Relaxed structures from a DFT study of BuNH2 adsorbed on β-Si3N4(0001) with 6.0 F and 6.0 NH per nm²

They can include metastable forms and reference structures, such as a clean host or a free molecule. Learned potentials proposed many of the starting structures, and made any amorphous part.

A slab (C4F9H38N61Si45), relaxed in r2SCAN+rVV10 with the first 60 atoms held:
157
Lattice="13.1581 0 0 -6.5791 11.3953 0 0 0 29" pbc="T T F"
H 10.907 0.976 5
H 6.859 1.361 5
H 1.971 1.461 5
H 4.328 4.775 5
H 0.28 5.159 5
H 8.55 5.26 5
H -2.251 8.573 5
H 6.859 8.957 5
H 1.971 9.058 5
H 4.546 1.866 5.36
H -0.657 2.727 5.36
H 9.268 3.005 5.359
H -2.033 5.664 5.36
H 5.922 6.525 5.36
H 2.689 6.803 5.359
H 4.546 9.463 5.36
H -0.657 10.323 5.36
H -3.89 10.602 5.359
N 8.772 0 6.197
Si 10.487 0.212 6.197
Si 7.731 1.379 6.197
Si 1.52 2.207 6.197
N -0.203 2.392 6.197
N 4.609 2.426 6.197
N 8.752 2.779 6.197
N 2.193 3.798 6.197
Si 3.908 4.011 6.197
Si 1.152 5.177 6.197
Si 8.099 6.006 6.197
N -1.97 6.225 6.197
N 6.376 6.191 6.197
N 2.173 6.577 6.197
N -4.386 7.597 6.197
Si -2.672 7.809 6.197
Si 7.731 8.975 6.197
Si 1.52 9.804 6.197
N -0.203 9.989 6.197
N 4.609 10.023 6.197
N -4.406 10.375 6.197
N 4.386 0 7.649
N 10.985 1.02 7.649
N 1.97 1.372 7.649
N 6.782 1.406 7.649
Si 5.059 1.591 7.649
Si -1.152 2.42 7.649
Si 9.251 3.586 7.649
N -2.193 3.799 7.649
N 4.406 4.818 7.649
N 0.203 5.205 7.649
N 8.549 5.171 7.649
Si -1.52 5.389 7.649
Si 5.427 6.218 7.649
Si 2.672 7.384 7.649
N 4.386 7.597 7.649
N -2.173 8.617 7.649
N 1.97 8.969 7.649
N 6.782 9.003 7.649
Si 5.059 9.188 7.649
Si -1.152 10.017 7.649
Si -3.908 11.183 7.649
N 8.773 0.001 9.105
Si 10.489 0.203 9.092
Si 7.74 1.387 9.092
Si 1.509 2.211 9.092
N -0.218 2.385 9.103
N 4.622 2.416 9.105
N 8.756 2.795 9.105
N 2.192 3.798 9.104
Si 3.908 4 9.092
Si 1.157 5.183 9.094
Si 8.09 6.009 9.093
N -1.956 6.213 9.108
N 6.361 6.186 9.102
N 2.175 6.592 9.103
N -4.385 7.596 9.105
Si -2.667 7.797 9.093
Si 7.74 8.981 9.092
Si 1.509 9.809 9.092
N -0.219 9.986 9.104
N 4.621 10.013 9.103
N -4.404 10.392 9.104
N 10.953 1.027 10.536
N 1.993 1.397 10.536
N 6.795 1.374 10.538
N 4.371 4.827 10.535
N 0.215 5.169 10.539
N 8.571 5.195 10.539
N -2.216 8.634 10.533
N 1.992 8.995 10.536
N 6.793 8.968 10.536
Si 5.078 1.59 10.571
Si -1.161 2.408 10.57
Si 9.247 3.602 10.572
Si -1.504 5.392 10.587
Si 5.414 6.207 10.565
Si 2.663 7.401 10.567
Si 5.077 9.184 10.567
Si -1.165 10.004 10.569
Si -3.915 11.198 10.57
N 4.386 0.003 10.675
N -2.191 3.798 10.673
N 4.384 7.598 10.666
N -0.139 2.358 11.945
N 4.618 2.502 11.946
N 8.695 2.743 11.949
N 6.432 6.164 11.938
N 2.113 6.543 11.944
N -0.143 9.951 11.944
N 4.61 10.092 11.942
N -4.474 10.341 11.945
Si 10.465 0.225 11.977
Si 7.731 1.353 11.982
Si 1.548 2.219 11.98
Si 3.889 4.029 11.98
Si 1.154 5.15 11.979
Si 8.118 6.017 11.981
N -1.964 6.301 11.951
Si -2.689 7.82 11.975
Si 7.727 8.945 11.981
Si 1.543 9.815 11.98
N 2.199 3.798 12.133
N -4.386 7.594 12.141
N 2.193 11.394 12.134
H 4.636 1.976 12.811
H -0.594 2.667 12.796
H 9.149 3.021 12.811
H 5.964 6.395 12.805
H 2.561 6.824 12.807
H 4.636 9.568 12.808
H -0.609 10.203 12.807
H -4.024 10.619 12.808
H -1.934 5.868 12.89
F -2.241 8.678 13.25
F 10.928 1.053 13.257
F 6.774 1.328 13.259
F 2.052 1.399 13.253
F 4.348 4.872 13.255
F 0.211 5.124 13.262
F 8.558 5.188 13.269
F 6.769 8.926 13.258
F 2.038 8.997 13.258
H 11.053 3.444 14.216
H -0.247 1.728 14.853
N -2.197 6.01 14.884
H -3.194 6.144 15.016
H -1.745 6.881 15.139
C 10.813 3.598 15.276
H 9.722 3.695 15.333
H -0.635 4.864 15.614
C -1.719 4.909 15.723
H 10.638 1.535 15.839
C -0.431 2.019 15.889
C 11.264 2.393 16.097
H 0.244 2.842 16.133
H -0.149 1.17 16.514
H -1.932 5.06 16.793
H 11.082 2.6 17.158

A slab (C4F9H38N61Si45), relaxed in r2SCAN+rVV10 with the first 60 atoms held:
157
Lattice="13.1581 0 0 -6.5791 11.3953 0 0 0 29" pbc="T T F"
H 10.907 0.976 5
H 6.859 1.361 5
H 1.971 1.461 5
H 4.328 4.775 5
H 0.28 5.159 5
H 8.55 5.26 5
H -2.251 8.573 5
H 6.859 8.957 5
H 1.971 9.058 5
H 4.546 1.866 5.36
H -0.657 2.727 5.36
H 9.268 3.005 5.359
H -2.033 5.664 5.36
H 5.922 6.525 5.36
H 2.689 6.803 5.359
H 4.546 9.463 5.36
H -0.657 10.323 5.36
H -3.89 10.602 5.359
N 8.772 0 6.197
Si 10.487 0.212 6.197
Si 7.731 1.379 6.197
Si 1.52 2.207 6.197
N -0.203 2.392 6.197
N 4.609 2.426 6.197
N 8.752 2.779 6.197
N 2.193 3.798 6.197
Si 3.908 4.011 6.197
Si 1.152 5.177 6.197
Si 8.099 6.006 6.197
N -1.97 6.225 6.197
N 6.376 6.191 6.197
N 2.173 6.577 6.197
N -4.386 7.597 6.197
Si -2.672 7.809 6.197
Si 7.731 8.975 6.197
Si 1.52 9.804 6.197
N -0.203 9.989 6.197
N 4.609 10.023 6.197
N -4.406 10.375 6.197
N 4.386 0 7.649
N 10.985 1.02 7.649
N 1.97 1.372 7.649
N 6.782 1.406 7.649
Si 5.059 1.591 7.649
Si -1.152 2.42 7.649
Si 9.251 3.586 7.649
N -2.193 3.799 7.649
N 4.406 4.818 7.649
N 0.203 5.205 7.649
N 8.549 5.171 7.649
Si -1.52 5.389 7.649
Si 5.427 6.218 7.649
Si 2.672 7.384 7.649
N 4.386 7.597 7.649
N -2.173 8.617 7.649
N 1.97 8.969 7.649
N 6.782 9.003 7.649
Si 5.059 9.188 7.649
Si -1.152 10.017 7.649
Si -3.908 11.183 7.649
N 8.771 -0.001 9.105
Si 10.487 0.201 9.092
Si 7.738 1.386 9.093
Si 1.51 2.211 9.092
N -0.218 2.389 9.101
N 4.622 2.414 9.105
N 8.756 2.795 9.102
N 2.195 3.798 9.106
Si 3.913 3.997 9.095
Si 1.162 5.184 9.092
Si 8.087 6.012 9.092
N -1.955 6.217 9.104
N 6.359 6.185 9.107
N 2.179 6.592 9.106
N -4.385 7.599 9.105
Si -2.667 7.8 9.093
Si 7.739 8.984 9.092
Si 1.507 9.807 9.094
N -0.219 9.983 9.101
N 4.62 10.01 9.106
N -4.404 10.392 9.102
N 10.951 1.028 10.534
N 1.984 1.395 10.539
N 6.796 1.383 10.539
N 4.381 4.809 10.548
N 0.219 5.172 10.538
N 8.573 5.201 10.535
N -2.199 8.621 10.539
N 1.979 8.991 10.543
N 6.796 8.975 10.54
Si 5.077 1.587 10.575
Si -1.169 2.411 10.561
Si 9.247 3.609 10.563
Si -1.497 5.39 10.568
Si 5.415 6.197 10.575
Si 2.662 7.401 10.575
Si 5.078 9.183 10.572
Si -1.162 10.008 10.568
Si -3.912 11.2 10.566
N 4.385 -0.001 10.655
N -2.193 3.805 10.658
N 4.385 7.594 10.675
N -0.156 2.373 11.935
N 8.706 2.751 11.938
N 6.44 6.155 11.948
N -1.963 6.295 11.946
N 2.113 6.537 11.949
N 4.613 10.095 11.945
N -4.453 10.338 11.944
Si 10.468 0.23 11.979
Si 7.741 1.364 11.977
Si 1.526 2.218 11.977
N 4.596 2.462 11.964
Si 3.892 3.999 11.99
Si 1.153 5.144 11.985
Si 8.127 6.019 11.981
Si -2.687 7.824 11.982
Si 7.735 8.951 11.982
Si 1.536 9.825 11.984
N -0.15 9.989 11.951
N 8.777 0.004 12.131
N 2.194 3.789 12.143
N -4.381 7.598 12.136
H 4.551 1.873 12.8
H -0.624 2.599 12.804
H 9.137 3.042 12.806
H -1.937 5.769 12.811
H 5.974 6.392 12.815
H 2.561 6.816 12.813
H 4.632 9.571 12.811
H -0.597 10.41 12.761
H -3.946 10.59 12.785
F 10.932 1.068 13.255
F 1.952 1.39 13.27
F 6.817 1.364 13.268
F 4.355 4.855 13.256
F 0.193 5.125 13.259
F 8.625 5.199 13.256
F -2.23 8.653 13.267
F 6.778 8.931 13.259
F 2.038 9.002 13.256
N 4.336 0.224 14.544
H -2.219 10.604 14.536
H 3.362 0.474 14.684
H 5.472 2.696 14.935
H 3.027 2.632 15.168
H 6.16 0.409 15.534
C 5.122 0.71 15.691
H 4.125 4.835 15.73
C 5.046 2.223 15.826
C 3.635 2.753 16.07
C 3.629 4.22 16.483
H 4.791 0.257 16.638
H 2.612 4.596 16.607
H 5.686 2.515 16.666
H 3.153 2.151 16.85
H 4.156 4.36 17.429

A slab (C4F9H38N61Si45), relaxed in r2SCAN+rVV10 with the first 60 atoms held:
157
Lattice="13.1581 0 0 -6.5791 11.3953 0 0 0 29" pbc="T T F"
H 10.907 0.976 5
H 6.859 1.361 5
H 1.971 1.461 5
H 4.328 4.775 5
H 0.28 5.159 5
H 8.55 5.26 5
H -2.251 8.573 5
H 6.859 8.957 5
H 1.971 9.058 5
H 4.546 1.866 5.36
H -0.657 2.727 5.36
H 9.268 3.005 5.359
H -2.033 5.664 5.36
H 5.922 6.525 5.36
H 2.689 6.803 5.359
H 4.546 9.463 5.36
H -0.657 10.323 5.36
H -3.89 10.602 5.359
N 8.772 0 6.197
Si 10.487 0.212 6.197
Si 7.731 1.379 6.197
Si 1.52 2.207 6.197
N -0.203 2.392 6.197
N 4.609 2.426 6.197
N 8.752 2.779 6.197
N 2.193 3.798 6.197
Si 3.908 4.011 6.197
Si 1.152 5.177 6.197
Si 8.099 6.006 6.197
N -1.97 6.225 6.197
N 6.376 6.191 6.197
N 2.173 6.577 6.197
N -4.386 7.597 6.197
Si -2.672 7.809 6.197
Si 7.731 8.975 6.197
Si 1.52 9.804 6.197
N -0.203 9.989 6.197
N 4.609 10.023 6.197
N -4.406 10.375 6.197
N 4.386 0 7.649
N 10.985 1.02 7.649
N 1.97 1.372 7.649
N 6.782 1.406 7.649
Si 5.059 1.591 7.649
Si -1.152 2.42 7.649
Si 9.251 3.586 7.649
N -2.193 3.799 7.649
N 4.406 4.818 7.649
N 0.203 5.205 7.649
N 8.549 5.171 7.649
Si -1.52 5.389 7.649
Si 5.427 6.218 7.649
Si 2.672 7.384 7.649
N 4.386 7.597 7.649
N -2.173 8.617 7.649
N 1.97 8.969 7.649
N 6.782 9.003 7.649
Si 5.059 9.188 7.649
Si -1.152 10.017 7.649
Si -3.908 11.183 7.649
N 8.772 0.002 9.107
Si 10.489 0.202 9.093
Si 7.74 1.39 9.095
Si 1.507 2.21 9.094
N -0.219 2.386 9.103
N 4.622 2.414 9.107
N 8.755 2.796 9.103
N 2.191 3.797 9.105
Si 3.908 3.998 9.092
Si 1.159 5.184 9.092
Si 8.089 6.008 9.093
N -1.957 6.216 9.101
N 6.36 6.183 9.103
N 2.173 6.593 9.103
N -4.385 7.596 9.105
Si -2.668 7.799 9.093
Si 7.741 8.982 9.092
Si 1.509 9.81 9.092
N -0.219 9.986 9.106
N 4.62 10.012 9.101
N -4.401 10.392 9.106
N 10.958 1.021 10.539
N 1.982 1.399 10.544
N 6.802 1.389 10.547
N 4.367 4.822 10.536
N 0.214 5.178 10.539
N 8.564 5.193 10.541
N -2.202 8.618 10.541
N 1.991 8.998 10.538
N 6.793 8.967 10.534
Si 5.082 1.591 10.576
Si -1.165 2.408 10.57
Si 9.247 3.602 10.572
Si -1.504 5.385 10.565
Si 5.41 6.202 10.564
Si 2.662 7.404 10.566
Si 5.077 9.176 10.561
Si -1.162 10.003 10.573
Si -3.915 11.203 10.573
N 4.387 0.002 10.675
N -2.193 3.8 10.652
N 4.382 7.592 10.657
N 4.608 2.5 11.949
N 6.424 6.161 11.94
N -1.984 6.281 11.945
N 2.115 6.546 11.943
N -0.14 9.956 11.948
N 4.602 10.071 11.935
N -4.47 10.34 11.946
Si 10.477 0.211 11.98
Si 7.747 1.366 11.99
Si 1.528 2.224 11.988
N -0.157 2.377 11.953
N 8.729 2.744 11.958
Si 3.88 4.027 11.982
Si 1.151 5.157 11.981
Si 8.108 6.019 11.979
Si -2.696 7.817 11.982
Si 7.726 8.948 11.98
Si 1.548 9.82 11.984
N 8.781 0.003 12.144
N 2.188 3.801 12.138
N 8.768 7.595 12.134
H 4.634 1.976 12.815
H -0.648 2.667 12.795
H 9.296 2.956 12.78
H -2.042 5.705 12.777
H 5.955 6.391 12.807
H 2.553 6.834 12.808
H 4.644 9.555 12.804
H -0.603 10.213 12.811
H -4.032 10.625 12.813
F 10.982 0.995 13.266
F 6.773 1.336 13.254
F 2.028 1.403 13.261
F 4.342 4.87 13.256
F 0.21 5.158 13.271
F 8.565 5.217 13.279
F -2.235 8.656 13.258
F 6.769 8.929 13.256
F 2.04 8.998 13.26
N 10.876 3.804 14.543
H -1.37 4.238 14.638
H 10.195 4.555 14.611
H 9.153 1.728 14.657
H 11.396 2.071 15.58
C 9.261 2.274 15.598
H 8.515 3.079 15.582
H 7.587 0.044 15.68
C 10.655 2.872 15.66
H 6.808 1.369 16.537
C 7.616 0.636 16.597
H 10.801 3.349 16.641
C 8.967 1.323 16.75
H 9.758 0.567 16.799
H 0.827 11.366 17.435
H 9.004 1.871 17.697

A slab (C4F9H38N61Si45), relaxed in r2SCAN+rVV10 with the first 60 atoms held:
157
Lattice="13.1581 0 0 -6.5791 11.3953 0 0 0 29" pbc="T T F"
H 10.907 0.976 5
H 6.859 1.361 5
H 1.971 1.461 5
H 4.328 4.775 5
H 0.28 5.159 5
H 8.55 5.26 5
H -2.251 8.573 5
H 6.859 8.957 5
H 1.971 9.058 5
H 4.546 1.866 5.36
H -0.657 2.727 5.36
H 9.268 3.005 5.359
H -2.033 5.664 5.36
H 5.922 6.525 5.36
H 2.689 6.803 5.359
H 4.546 9.463 5.36
H -0.657 10.323 5.36
H -3.89 10.602 5.359
N 8.772 0 6.197
Si 10.487 0.212 6.197
Si 7.731 1.379 6.197
Si 1.52 2.207 6.197
N -0.203 2.392 6.197
N 4.609 2.426 6.197
N 8.752 2.779 6.197
N 2.193 3.798 6.197
Si 3.908 4.011 6.197
Si 1.152 5.177 6.197
Si 8.099 6.006 6.197
N -1.97 6.225 6.197
N 6.376 6.191 6.197
N 2.173 6.577 6.197
N -4.386 7.597 6.197
Si -2.672 7.809 6.197
Si 7.731 8.975 6.197
Si 1.52 9.804 6.197
N -0.203 9.989 6.197
N 4.609 10.023 6.197
N -4.406 10.375 6.197
N 4.386 0 7.649
N 10.985 1.02 7.649
N 1.97 1.372 7.649
N 6.782 1.406 7.649
Si 5.059 1.591 7.649
Si -1.152 2.42 7.649
Si 9.251 3.586 7.649
N -2.193 3.799 7.649
N 4.406 4.818 7.649
N 0.203 5.205 7.649
N 8.549 5.171 7.649
Si -1.52 5.389 7.649
Si 5.427 6.218 7.649
Si 2.672 7.384 7.649
N 4.386 7.597 7.649
N -2.173 8.617 7.649
N 1.97 8.969 7.649
N 6.782 9.003 7.649
Si 5.059 9.188 7.649
Si -1.152 10.017 7.649
Si -3.908 11.183 7.649
N 8.771 -0.001 9.105
Si 10.487 0.201 9.092
Si 7.738 1.384 9.093
Si 1.51 2.21 9.092
N -0.218 2.386 9.103
N 4.621 2.416 9.105
N 8.755 2.793 9.102
N 2.193 3.798 9.105
Si 3.909 4 9.092
Si 1.161 5.184 9.092
Si 8.089 6.01 9.092
N -1.958 6.216 9.103
N 6.361 6.185 9.104
N 2.178 6.592 9.104
N -4.386 7.598 9.105
Si -2.668 7.802 9.094
Si 7.739 8.983 9.092
Si 1.506 9.806 9.093
N -0.221 9.982 9.107
N 4.622 10.013 9.104
N -4.404 10.392 9.104
N 10.949 1.027 10.536
N 1.992 1.397 10.537
N 6.793 1.375 10.538
N 4.368 4.827 10.536
N 0.214 5.171 10.536
N 8.572 5.195 10.535
N -2.208 8.624 10.541
N 2.003 8.997 10.534
N 6.793 8.971 10.537
Si 5.076 1.587 10.571
Si -1.165 2.406 10.566
Si 9.245 3.602 10.566
Si -1.502 5.386 10.566
Si 5.416 6.204 10.57
Si 2.667 7.402 10.569
Si 5.077 9.187 10.57
Si -1.157 10.003 10.587
Si -3.912 11.198 10.571
N 4.385 0.001 10.672
N -2.193 3.799 10.665
N 4.388 7.597 10.675
N -0.146 2.36 11.941
N 4.611 2.5 11.945
N 8.698 2.742 11.939
N 6.436 6.146 11.946
N -1.972 6.29 11.942
N 2.11 6.542 11.944
N 4.614 10.099 11.945
N -4.464 10.337 11.948
Si 10.462 0.231 11.981
Si 7.729 1.354 11.982
Si 1.54 2.219 11.977
Si 3.884 4.028 11.98
Si 1.148 5.15 11.98
Si 8.123 6.013 11.979
Si -2.697 7.818 11.978
Si 7.728 8.947 11.981
Si 1.538 9.815 11.977
N -0.14 9.952 11.951
N 8.771 0.001 12.142
N 2.192 3.797 12.136
N 8.768 7.592 12.132
H 4.663 1.984 12.815
H -0.613 2.595 12.808
H 9.135 3.03 12.806
H -1.959 5.759 12.804
H 5.97 6.39 12.811
H 2.559 6.821 12.807
H 4.628 9.57 12.808
H -3.99 10.596 12.805
H -0.523 10.185 12.881
F 2.058 8.994 13.249
F 10.926 1.071 13.257
F 2.015 1.396 13.256
F 6.781 1.38 13.262
F 4.342 4.871 13.255
F 0.192 5.132 13.258
F 8.622 5.195 13.255
F -2.244 8.633 13.27
F 6.77 8.923 13.257
H 4.121 0.25 14.211
H 3.675 2.709 14.874
N -0.326 10.208 14.898
H -0.725 9.287 15.044
H 0.654 10.146 15.152
H -2.941 10.363 15.31
C -2.459 11.348 15.268
H 6.092 0.751 15.606
C -1.016 11.2 15.724
H 2.261 0.876 15.808
C 3.77 2.397 15.917
C 3.313 0.953 16.091
H 4.81 2.539 16.214
H 3.162 3.079 16.513
H -1.004 10.951 16.797
H 3.37 0.672 17.148

The free adsorbate (C4H11N), relaxed in r2SCAN+rVV10:
16
C4H11N
C 1.215 -1.637 0.273
C -0.261 -1.293 0.438
C -0.706 -0.087 -0.385
C -0.036 1.217 0.02
N -0.569 2.325 -0.774
H 1.463 -1.793 -0.78
H 1.862 -0.844 0.651
H 1.47 -2.55 0.813
H -0.865 -2.157 0.148
H -0.48 -1.111 1.496
H -1.791 0.037 -0.283
H -0.515 -0.264 -1.448
H -0.154 1.354 1.108
H 1.037 1.161 -0.176
H -1.556 2.448 -0.578
H -0.114 3.194 -0.523
